Relaxed structures from a DFT study of an O vacancy near the interface of amorphous Al2O3 on amorphous InGa3Zn2O8

They can include metastable forms and reference structures, such as a clean host or a free molecule. Learned potentials proposed many of the starting structures, and made any amorphous part.

A reaction's end (Al52Ga30H2In10O157Zn20, charge +2), relaxed in HSE06:
271
Lattice="11 0 0 0 11 0 0 0 25.3497" pbc="T T T"
Ga 8.377 3.87 0.23
O 7.884 9.353 0.214
O 0.31 9.89 0.308
In 2.565 3.964 0.449
Zn 7.507 0.269 0.69
Zn 3.729 0.735 0.766
O 5.902 7.125 0.908
Ga 5.588 5.252 0.984
Ga 3.23 7.34 1.048
Ga 9.573 9.048 0.954
O 3.713 5.551 1.134
O 1.398 7.576 1.142
O 5.75 3.166 1.226
O 8.888 5.431 1.189
In 10.883 6.107 1.183
H 3.082 10.251 1.375
O 2.944 2.271 1.649
O 9.062 2.812 1.594
Zn 0.003 2.854 1.674
O 0.289 0.935 1.754
Zn 1.485 10.3 1.971
O 8.938 10.532 2.137
O 6.196 0.324 2.155
O 0.822 4.471 2.328
O 9.847 7.747 2.322
O 4.039 8.201 2.524
Ga 6.045 2.077 2.639
Zn 8.272 6.396 2.837
O 5.892 5.466 2.859
Ga 10.16 0.366 3.232
Ga 5.568 7.282 3.19
Zn 8.732 3.592 3.302
O 7.237 7.979 3.267
Ga 2.865 1.995 3.456
In 7.26 10 3.465
Ga 3.864 9.68 3.629
O 0.342 9.861 3.578
O 2.73 0.16 3.683
O 7.287 2.38 3.945
O 4.646 2.466 3.905
Ga 10.756 8.068 3.893
Zn 4.741 4.568 4.035
O 1.035 6.764 3.996
Ga 1.312 4.841 4.071
O 9.978 1.883 4.294
O 8.68 5.171 4.322
O 5.445 9.897 4.477
O 1.793 2.899 4.56
O 3.078 5.202 4.83
O 8.672 10.681 4.905
O 5.054 7.252 5.067
Zn 1.585 10.319 5.083
O 3.006 8.963 5.164
Ga 8.283 1.5 5.273
Zn 2.468 7.108 5.309
Ga 5.475 2.386 5.63
O 10.019 8.015 5.555
O 5.897 4.195 5.677
O 0.527 4.681 5.787
Zn 10.675 2.93 5.901
Ga 4.865 8.878 6.049
O 6.666 1.13 6.212
In 7.8 4.943 6.233
Zn 4.848 5.904 6.4
Zn 10.7 6.339 6.492
O 8.76 2.816 6.557
In 2.443 3.853 6.55
In 9.022 9.469 6.661
O 0.596 10.347 6.668
O 4.002 2.396 6.75
O 4.585 10.475 7.038
O 1.479 7.14 7.117
O 6.956 9.091 7.072
O 0.951 2.499 7.457
O 9.219 5.688 7.456
O 6.325 6.015 7.635
Ga 6.362 10.793 7.569
O 3.642 5.126 7.732
Ga 0.883 8.768 7.685
Zn 1.483 0.628 7.769
O 4.265 8.039 7.798
O 8.656 0.097 8.135
O 10.141 8.686 8.331
Ga 4.403 1.9 8.472
In 8.009 2.223 8.53
Zn 2.932 6.722 8.739
Ga 3.858 9.786 8.654
O 6.101 1.229 8.774
In 6.182 7.791 8.816
O 3.116 0.7 8.891
Ga 5.427 4.825 8.93
O 2.041 9.437 8.892
O 7.114 4.019 9.053
Ga 0.357 2.748 9.233
Zn 8.782 5.134 9.244
O 9.636 3.209 9.545
O 5.573 9.76 9.532
O 0.218 0.851 9.636
O 4.445 3.31 9.634
O 1.592 3.96 9.848
Ga 9.539 10.966 9.82
O 7.816 7.317 9.947
Ga 9.542 7.898 9.875
O 4.872 6.298 9.97
Zn 1.885 0.019 10.355
O 10.081 6.227 10.35
Zn 6.284 0.284 10.619
O 8.206 1.054 10.582
O 2.069 6.922 10.568
Ga 3.063 3.348 10.841
O 9.821 9.471 10.925
In 0.729 5.397 11.21
O 3.005 9.794 11.294
O 2.409 1.74 11.484
In 9.156 2.631 11.711
Zn 7.874 6.34 11.75
Ga 4.48 6.345 11.788
Ga 2.211 8.272 11.858
O 3.57 4.664 12.042
O 5.301 1.043 12.094
O 10.989 3.554 12.075
O 8.195 4.477 12.147
O 6.103 6.94 12.399
Zn 3.662 0.15 12.526
O 10.29 1.069 12.8
Ga 1.066 1.548 12.797
Ga 9.878 9.119 12.814
O 8.511 7.881 12.935
O 3.498 7.46 12.95
O 0.641 8.328 12.953
O 0.679 5.655 13.297
Ga 6.191 1.879 13.433
O 1.962 0.055 13.495
Ga 6.76 8.266 13.547
O 8.037 2.122 13.621
O 6 3.687 13.691
Al 0.155 4.077 13.849
Zn 4.118 4.138 13.786
Al 7.829 4.114 13.839
O 6.577 10.057 13.787
O 1.375 2.804 14.043
Al 0.726 7.082 14.263
O 9.726 10.038 14.404
Ga 9.45 0.956 14.572
O 9.54 4.049 14.6
O 7.509 5.627 14.802
Al 3.757 7.515 14.802
O 4.219 5.725 15.013
O 5.537 1.38 15.138
O 5.786 7.633 15.088
O 3.395 9.315 15.077
Al 2.028 10.485 15.135
O 2.112 6.835 15.264
O 10.347 7.3 15.302
Al 6.496 10.86 15.324
O 3.322 3.452 15.522
Al 5.889 5.812 15.632
Al 8.795 6.507 15.732
Al 1.511 2.529 15.819
O 8.092 0.387 15.913
O 10.562 1.925 15.873
O 0.855 4.313 15.888
Al 2.557 5.16 15.86
Al 9.974 9.011 15.899
O 2.324 0.964 16.041
O 0.699 9.667 16.029
O 8.3 8.235 16.081
Al 4.828 2.723 16.178
Al 9.86 3.586 16.381
O 5.857 4.152 16.493
O 5.77 9.823 16.524
Al 6.627 8.235 16.731
Al 4.102 9.371 16.718
O 9.051 5.209 16.945
O 8.165 2.899 16.965
O 4.11 7.664 17.016
O 6.744 6.401 17.181
Al 7.38 4.449 17.365
Al 8.059 1.236 17.471
O 2.652 5.333 17.606
O 2.958 10.208 17.644
O 4.386 1.963 17.667
O 1.632 2.583 17.765
Al 1.194 9.636 17.758
Al 2.764 1.038 17.901
O 10.282 9.137 18.128
O 10.421 3.499 18.195
Al 2.944 7.002 18.151
O 6.628 0.657 18.338
Al 1.271 4.364 18.316
O 1.486 7.983 18.25
O 9.453 0.836 18.488
Al 0.019 1.823 18.52
O 6.937 8.571 18.456
O 0.992 0.226 18.58
O 0.213 5.76 18.618
Al 9.554 5.091 18.95
Al 7.34 6.87 18.926
Al 10.84 7.471 18.966
O 7.587 4.814 19.09
O 9.084 6.893 19.096
Al 5.218 1.595 19.208
Al 9.535 10.263 19.342
Al 6.473 10.101 19.351
O 3.481 0.961 19.672
O 4.84 9.374 19.686
O 3.548 6.836 19.789
O 6.013 2.967 20.137
O 1.988 4.274 20.051
O 6.069 6.495 20.118
O 0.574 1.907 20.239
O 8.035 10.077 20.234
Al 1.074 0.162 20.46
Al 6.247 4.75 20.522
O 5.799 0.511 20.632
O 2.212 9.769 20.641
O 9.861 4.716 20.677
O 0.269 7.531 20.698
Al 4.99 7.858 20.671
Al 3.888 10.506 20.656
Al 3.02 5.529 20.82
O 10.529 10.342 20.767
Al 1.389 3.07 21.201
O 4.458 4.681 21.442
Al 6.63 1.884 21.468
Al 0.112 5.848 21.517
Al 1.818 8.153 21.55
O 6.281 8.612 21.725
O 1.862 6.249 21.935
O 3.668 8.154 21.943
Al 7.675 9.572 21.893
O 8.307 2.356 21.983
O 7.255 4.895 22.055
O 2.778 2.495 22.232
Al 8.959 4.249 22.16
O 1.075 0.424 22.288
O 0.488 3.959 22.38
O 4.006 10.925 22.492
Al 10.695 10.151 22.559
Al 4.219 3.442 22.672
O 9.178 9.047 22.69
O 9.853 6.02 22.767
O 7.187 0.079 22.886
Al 2.59 0.877 22.913
O 5.694 2.487 22.858
O 0.899 8.843 23.075
Al 8.479 1.355 23.453
Al 6.625 5.757 23.478
Al 9.3 7.469 23.516
Al 5.479 10.771 23.523
Al 4.279 7.937 23.551
O 5.065 6.415 23.659
O 9.979 0.445 23.875
O 9.337 3.73 23.953
Al 0.106 3.854 24.047
O 7.651 7.096 24.016
O 5.442 9.148 24.255
O 4.08 3.48 24.437
O 2.176 0.415 24.635
H 2.363 10.462 24.615
O 2.94 8.182 24.717
Al 5.772 2.625 24.768
O 6.689 4.526 24.836
Al 1.048 8.35 24.826
O 5.148 0.874 24.879
O 7.57 1.899 24.889
O 0.61 2.464 25.025
O 0.942 5.046 25.014
O 10.287 7.705 24.979
Al 6.683 8.154 25.087
Al 0.278 0.705 25.19

A reaction's end (Al52Ga30H2In10O157Zn20, charge +2), relaxed in HSE06:
271
Lattice="11 0 0 0 11 0 0 0 25.3497" pbc="T T T"
In 2.49 3.992 0.25
Ga 8.43 4.022 0.22
O 7.908 9.339 0.212
H 3.754 9.778 0.298
O 0.33 10.058 0.285
Zn 7.516 0.275 0.66
Zn 3.604 0.991 0.669
O 6.019 7.063 0.797
H 4.25 9.93 0.832
Ga 5.521 5.106 0.888
Ga 9.622 9.174 0.95
O 3.688 5.559 1.041
Ga 3.189 7.321 1.01
O 8.937 5.595 1.15
O 5.755 3.106 1.2
In 10.918 6.321 1.22
O 1.468 7.944 1.267
O 8.996 2.947 1.597
Zn 10.953 3.095 1.61
O 0.308 1.173 1.676
O 2.91 2.554 1.675
Zn 1.406 10.101 1.923
O 6.264 0.278 2.137
O 8.961 10.613 2.106
O 0.66 4.701 2.443
O 9.912 7.88 2.399
O 4.097 8.155 2.449
O 3.058 0.014 2.534
Ga 6.002 2.005 2.629
Ga 5.707 7.279 2.646
O 5.837 5.432 2.753
Zn 8.418 6.436 2.923
Ga 10.208 0.583 3.058
Ga 2.818 1.812 3.325
O 7.224 7.942 3.329
Zn 8.655 3.583 3.362
In 7.308 9.991 3.446
Ga 3.872 9.668 3.551
O 0.298 10.085 3.578
O 4.584 2.293 3.881
Zn 4.713 4.487 3.903
O 7.177 2.377 3.992
Ga 10.831 8.292 3.967
Ga 1.31 5.191 4.062
O 1.2 7.036 4.119
O 9.842 1.951 4.241
O 8.625 5.174 4.372
O 5.455 9.894 4.42
O 1.721 1.746 4.734
O 2.987 4.674 4.654
O 2.726 9.486 4.949
O 8.571 10.676 4.96
Zn 1.415 10.872 5.105
Ga 8.202 1.479 5.298
O 4.49 7.42 5.314
Zn 2.528 7.622 5.481
O 9.966 8.005 5.533
Ga 5.44 2.367 5.598
O 5.812 4.22 5.613
O 0.559 4.601 5.674
Zn 10.654 2.87 5.848
Ga 5.139 8.992 6.048
O 6.626 1.164 6.323
In 7.714 4.935 6.282
Zn 4.741 5.875 6.362
In 2.419 3.769 6.544
Zn 10.684 6.319 6.454
O 8.759 2.788 6.556
In 8.991 9.486 6.648
O 0.345 10.37 6.66
O 4.006 2.407 6.771
O 6.868 9.054 7.01
O 1.412 7.212 7.105
O 4.601 10.435 7.091
O 9.224 5.644 7.426
O 0.904 2.48 7.462
O 6.217 6.071 7.589
O 3.547 5.119 7.723
Ga 0.745 8.817 7.664
Zn 1.382 0.56 7.82
Ga 6.373 10.771 7.756
O 4.111 8.067 8.139
O 8.497 0.035 8.192
O 10.023 8.649 8.332
Ga 4.388 1.911 8.486
In 7.965 2.233 8.5
Ga 3.782 9.819 8.706
Zn 2.846 6.701 8.769
O 1.873 9.625 8.81
O 3.109 0.716 8.921
O 6.074 1.293 8.862
O 7.071 4.057 8.878
Ga 5.357 4.821 8.893
In 6.063 7.764 8.91
Ga 0.293 2.76 9.222
Zn 8.751 5.144 9.222
O 9.572 3.227 9.546
O 5.667 9.834 9.51
O 4.396 3.33 9.644
O 0.129 0.872 9.655
Ga 9.468 10.962 9.849
O 1.539 3.953 9.859
O 7.751 7.263 9.944
Ga 9.464 7.885 9.89
O 4.884 6.215 10.04
Zn 1.83 0.059 10.369
O 10.017 6.22 10.375
O 8.182 1.071 10.623
O 1.989 6.92 10.563
Zn 6.281 0.329 10.675
Ga 3.015 3.344 10.848
O 9.766 9.457 10.93
In 0.672 5.388 11.219
O 2.994 9.772 11.218
O 2.374 1.723 11.492
In 9.142 2.625 11.728
Ga 4.474 6.293 11.838
Zn 7.843 6.31 11.762
Ga 2.2 8.259 11.845
O 5.265 1.032 12.142
O 10.963 3.546 12.095
O 3.525 4.636 12.076
O 8.147 4.448 12.158
O 6.087 6.927 12.432
Zn 3.634 0.111 12.511
O 10.274 1.059 12.816
Ga 1.05 1.519 12.819
Ga 9.861 9.098 12.808
O 8.498 7.858 12.939
O 0.631 8.32 12.944
O 3.479 7.451 12.953
O 0.673 5.638 13.298
O 1.946 0.008 13.492
Ga 6.171 1.861 13.473
O 8.019 2.105 13.647
Ga 6.755 8.251 13.569
O 5.977 3.668 13.727
Zn 4.089 4.096 13.808
O 6.577 10.042 13.814
Al 0.155 4.062 13.872
Al 7.815 4.089 13.858
O 1.385 2.784 14.043
Al 0.725 7.069 14.249
O 9.714 10.026 14.389
Ga 9.437 0.951 14.584
O 9.528 4.036 14.603
O 7.501 5.602 14.823
Al 3.746 7.497 14.822
O 4.21 5.705 15.018
O 5.791 7.611 15.11
O 3.389 9.3 15.082
O 5.538 1.361 15.178
Al 2.014 10.458 15.151
O 2.098 6.818 15.265
O 10.339 7.285 15.278
Al 6.497 10.842 15.354
O 3.309 3.433 15.548
Al 5.88 5.79 15.65
Al 8.799 6.483 15.734
Al 1.5 2.509 15.825
O 8.101 0.362 15.934
O 10.563 1.919 15.873
O 0.829 4.299 15.854
Al 2.533 5.14 15.861
Al 9.966 8.992 15.856
O 2.308 0.943 16.043
O 0.673 9.648 16.05
O 8.31 8.216 16.093
Al 4.822 2.71 16.205
Al 9.873 3.584 16.39
O 5.854 4.136 16.526
O 5.768 9.797 16.544
Al 6.636 8.214 16.744
Al 4.096 9.351 16.727
O 8.178 2.886 16.96
O 9.076 5.202 16.953
O 4.09 7.636 16.989
O 6.758 6.377 17.196
Al 7.402 4.435 17.367
Al 8.068 1.226 17.486
O 2.617 5.315 17.602
O 2.933 10.176 17.638
O 4.369 1.931 17.678
O 1.624 2.576 17.766
Al 1.168 9.61 17.791
Al 2.746 1.007 17.91
Al 2.938 6.98 18.14
O 10.422 3.498 18.233
O 10.309 9.128 18.218
O 6.635 0.634 18.348
O 1.475 7.943 18.261
Al 1.3 4.333 18.39
O 9.465 0.848 18.506
O 6.954 8.545 18.468
O 1.001 0.229 18.593
Al 0.029 1.825 18.554
O 0.245 5.714 18.79
Al 7.36 6.851 18.933
Al 9.561 5.059 19.025
Al 10.844 7.457 19.028
O 7.62 4.755 19.101
O 9.097 6.857 19.116
Al 5.204 1.545 19.208
Al 6.486 10.069 19.369
Al 9.572 10.288 19.379
O 3.469 0.918 19.683
O 3.613 6.799 19.74
O 4.839 9.354 19.658
O 6.025 2.904 20.136
O 2.092 4.21 20.058
O 6.091 6.442 20.099
O 8.062 10.092 20.236
O 0.608 1.931 20.262
Al 1.131 0.18 20.479
Al 6.244 4.7 20.497
O 5.781 0.45 20.63
Al 5.025 7.831 20.622
O 2.215 9.738 20.624
Al 3.894 10.463 20.686
O 9.807 4.743 20.805
Al 3.089 5.507 20.786
O 0.246 7.538 20.758
O 10.556 10.407 20.801
Al 1.491 3.033 21.252
O 4.513 4.655 21.427
Al 6.62 1.794 21.457
Al 0.202 5.821 21.536
Al 1.834 8.159 21.553
O 6.363 8.555 21.632
O 8.32 2.244 21.944
O 1.956 6.283 21.866
O 3.724 8.164 21.901
Al 7.727 9.533 21.881
O 7.261 4.821 22.023
Al 8.848 3.994 22.087
O 1.157 0.44 22.29
O 2.865 2.445 22.253
O 0.648 4.049 22.366
O 4.025 10.89 22.52
Al 10.759 10.229 22.583
Al 4.278 3.413 22.657
O 9.238 9.075 22.709
O 7.198 0.035 22.871
O 5.746 2.45 22.85
O 10.295 6.079 23.041
Al 2.628 0.847 23.052
O 0.932 8.89 23.064
Al 8.497 1.269 23.449
Al 6.714 5.732 23.437
Al 9.474 7.512 23.541
Al 4.315 7.895 23.503
Al 5.485 10.757 23.542
O 5.172 6.416 23.623
O 10.062 0.535 23.849
O 9.288 3.87 23.872
Al 0.023 4.381 23.945
O 7.793 7.059 23.929
O 5.513 9.093 24.175
O 4.165 3.535 24.42
O 2.945 8.045 24.647
O 2.17 0.728 24.73
Al 5.844 2.577 24.747
O 6.726 4.514 24.819
Al 1.124 8.537 24.808
O 5.175 0.872 24.888
O 7.614 1.863 24.851
O 0.535 2.861 25.008
O 10.364 7.853 25.048
Al 6.786 8.12 24.966
Al 0.421 0.97 25.149
O 1.011 5.37 25.051
